Relaxed point defects in Sr5Sn3 (I4/mcm)

Each is one defect in a periodic cell, named by the atoms that it adds and removes. Nearby atoms may have rearranged, and its site needn't be the most stable one. Unless it was free, the lattice is the bulk crystal's, which may come from another functional.

One Sr vacancy (Sn18Sr29), relaxed in r2SCAN:
47
Lattice="4.3041 4.3041 8.2189 -8.6083 8.6083 0 12.9124 -30.129 8.2189" pbc="T T T"
Sr -4.304 4.304 0
Sr 1.441 -2.601 2.216
Sr -2.609 -1.436 2.218
Sr -1.427 2.607 2.217
Sr 2.764 -7.051 2.347
Sn 4.309 -12.901 4.119
Sn -4.309 4.31 4.091
Sn 0.013 0.026 4.316
Sr 5.858 -15.681 5.885
Sr 2.757 -10.135 5.898
Sr 1.539 -5.836 5.917
Sr -1.547 -2.755 5.909
Sr 2.765 -1.565 5.888
Sr -2.761 1.56 5.906
Sr -1.545 5.846 5.882
Sr 1.695 2.852 5.999
Sn 7.666 -22.577 8.218
Sn 9.631 -20.491 8.201
Sn 5.358 -18.158 8.206
Sn 3.263 -16.197 8.217
Sn 7.577 -13.94 8.206
Sr 4.293 -12.917 8.186
Sn 5.325 -9.639 8.228
Sn 3.283 -7.578 8.209
Sn 1.031 -3.277 8.232
Sn 5.346 -1.019 8.221
Sr -0.003 0.008 8.171
Sn 3.25 0.941 8.231
Sn -1.022 3.275 8.237
Sn 0.943 5.36 8.22
Sr 8.612 -17.225 8.267
Sr 4.315 -4.3 8.251
Sr 6.913 -20.069 10.439
Sr 11.369 -18.776 10.532
Sr 5.843 -15.652 10.549
Sr 10.155 -14.461 10.529
Sr 7.069 -11.381 10.521
Sr 5.851 -7.082 10.54
Sr 10.154 -23.062 10.555
Sr 2.75 -1.535 10.553
Sn 8.595 -17.242 12.122
Sn 12.918 -21.526 12.346
Sn 4.299 -4.316 12.319
Sr 5.844 -10.166 14.091
Sr 10.035 -19.824 14.221
Sr 11.217 -15.78 14.219
Sr 7.168 -14.615 14.222

One Sn vacancy (Sn17Sr30), relaxed in r2SCAN:
47
Lattice="4.3041 4.3041 8.2189 -8.6083 8.6083 0 12.9124 -30.129 8.2189" pbc="T T T"
Sr 0.002 0.005 0.02
Sr -4.299 4.306 0.02
Sr 2.78 -7.098 2.284
Sr 1.511 -2.793 2.311
Sr -2.794 -1.525 2.284
Sr -1.531 2.774 2.332
Sn 0.002 -0.007 4.102
Sn -4.311 4.306 4.102
Sn 4.369 -12.916 4.182
Sn -0.003 -8.543 4.182
Sr 5.731 -15.79 5.802
Sr 1.632 -5.839 5.791
Sr -1.535 -2.672 5.791
Sr 2.804 -10.108 5.915
Sr 2.739 -1.565 5.908
Sr -2.773 1.531 5.89
Sr 1.506 2.784 5.891
Sr -1.52 5.81 5.891
Sn 7.574 -22.555 8.215
Sn 9.656 -20.473 8.237
Sn 5.381 -18.207 8.227
Sn 3.313 -16.139 8.227
Sn 5.363 -9.638 8.233
Sn 3.275 -7.549 8.233
Sr 4.256 -4.305 8.168
Sn 0.724 -3.58 8.212
Sn 5.325 -1.048 8.192
Sr -0.001 -0.048 8.168
Sn 3.256 1.021 8.192
Sn -1.043 3.261 8.224
Sn 1.039 5.343 8.207
Sr 8.649 -17.229 8.257
Sr 4.291 -12.872 8.257
Sr 2.745 -1.559 10.487
Sr 10.125 -23.038 10.555
Sr 7.091 -20.004 10.555
Sr 11.42 -18.709 10.558
Sr 10.241 -14.433 10.647
Sr 7.088 -11.28 10.647
Sr 5.842 -7.071 10.556
Sr 5.715 -15.806 10.674
Sn 12.968 -21.522 12.259
Sn 8.608 -17.161 12.259
Sr 10.129 -20 14.096
Sr 11.412 -15.698 14.143
Sr 7.091 -14.429 14.112
Sr 5.823 -10.109 14.143
